Relaxed surfaces of ScLa2ThNi4 (Pm)

Miller indices refer to the conventional cell with roughly a = 7.1 Å, b = 4.4 Å, c = 5.3 Å, beta = 87.0°. A slab's termination, or an adsorbate's site, needn't be the most stable one. Unless it was free, the lattice is the bulk crystal's, which may come from another functional.

A (21-1) slab (10 La, 20 Ni, 5 Sc and 5 Th atoms), relaxed in r2SCAN with the first 11 atoms held:
40
Lattice="6.8971 0 0 1.7028 10.247 0 0 0 26.1901" pbc="T T F"
La 5.245 1.912 11.444
La 1.97 9.427 12.438
Ni 3.407 6.837 12.649
Ni 2.234 1.01 12.999
Th 5.735 5.178 13.003
Sc 5.391 8.809 13.077
Ni 7.186 2.568 13.254
Ni 7.585 7.089 13.322
La 2.239 4.435 13.752
La 4.158 1.703 14.746
Ni 7.298 9.36 14.958
La 0.964 4.524 7.818
Th 4.809 0.085 8.472
Ni 2.594 1.775 8.518
Sc 4.36 3.639 8.685
Ni 2.837 5.931 8.738
La 2.934 9.603 8.737
Ni 8.113 7.775 8.815
Ni 6.657 1.978 8.981
La 5.042 6.986 9.978
Ni 6.38 4.38 10.24
Ni 3.224 0.031 10.747
Th 1.762 2.681 10.795
Ni 6.946 8.772 10.756
Sc 1.471 6.287 10.865
Ni 3.709 4.634 11.037
Sc 0.747 1.036 15.336
Th 2.746 7.726 15.25
Ni 6.334 3.52 15.492
Ni 4.243 4.892 15.561
Ni 4.674 9.535 15.746
La 6.122 6.856 16.267
Ni 2.73 1.486 17.219
Ni 3.08 6.081 17.259
La 1.373 4.035 17.473
Th 6.769 10.239 17.527
Sc 4.726 3.413 17.573
Ni 6.886 1.76 17.653
Ni 1.413 7.771 17.681
La 3.246 9.429 18.44

A (10-1) slab (6 La, 12 Ni, 3 Sc and 3 Th atoms), relaxed in r2SCAN with the first 8 atoms held:
24
Lattice="4.5536 0 0 0 9.3362 0 0 0 26.3631" pbc="T T F"
Sc 0 4.385 11.658
Th 2.277 7.196 12.125
La 2.277 1.962 13.008
Ni 2.277 4.761 13.241
Ni 0 8.686 13.38
Ni 0 3.432 14.222
Ni 2.277 8.931 14.397
La 0 6.281 14.705
Sc 0 8.089 8.207
Th 2.277 1.649 8.433
La 2.277 5.312 9.084
Ni 0 2.894 9.443
Ni 2.277 8.457 9.491
Ni 0 6.875 10.338
Ni 2.277 3.209 10.683
La 0 0.526 10.947
Sc 0 0.944 15.357
Th 2.277 3.67 16.069
Ni 2.277 1.276 16.99
Ni 0 5.878 17.272
La 2.277 8.182 17.328
Ni 0 1.87 17.647
Ni 2.277 5.511 17.745
La 0 3.834 18.949

A (11-2) slab (12 La, 24 Ni, 6 Sc and 6 Th atoms), relaxed in r2SCAN with the first 16 atoms held:
48
Lattice="8.3532 0 0 -4.0643 9.5594 0 0 0 26.6681" pbc="T T F"
Sc -2.251 5.494 11.907
La 0.891 2.961 12.088
Ni 3.87 3.828 12.174
Ni 3.11 1.123 12.294
Ni 0.415 6.432 12.263
Ni 2.295 8.077 12.458
La 5.94 1.974 12.585
Th -3.196 8.923 12.718
Sc 0.232 8.719 13.95
La 3.373 6.186 14.132
Ni -2.001 7.053 14.218
Ni 6.961 0.097 14.307
Ni 5.592 4.347 14.337
Ni 0.488 1.742 14.501
La 0.069 5.199 14.629
Th 3.351 2.588 14.761
La 0.947 6.783 7.534
Sc -2.527 8.77 8.181
Ni 0.087 9.42 8.325
La 5.378 4.934 8.4
Ni 5.696 1.761 8.498
Ni 3.517 6.92 8.465
Th 0.01 2.75 8.595
Ni 2.148 4.461 8.621
Sc 3.468 2.242 9.804
La 2.786 9.357 9.837
Ni -0.153 5.026 9.981
Ni 1.195 0.759 10.165
Ni 6.098 3.363 10.304
Ni 5.067 7.531 10.268
La -0.497 8.228 10.636
Th 2.684 5.742 10.769
Sc 6.693 2.417 15.891
La -2.535 9.473 16.043
Ni 4.46 0.633 16.23
Ni 3.026 4.86 16.446
Ni -0.13 7.539 16.496
Ni 0.978 3.196 16.585
La 2.527 8.498 16.755
Th -2.353 5.895 16.921
Sc 1.002 5.476 17.891
Ni -1.182 3.755 17.976
Ni 3.807 6.471 18.08
Ni 5.775 1.452 18.152
Ni -3.053 8.436 18.41
La 4.003 3.364 18.469
Th -0.391 9.128 18.665
La 0.17 1.757 18.982
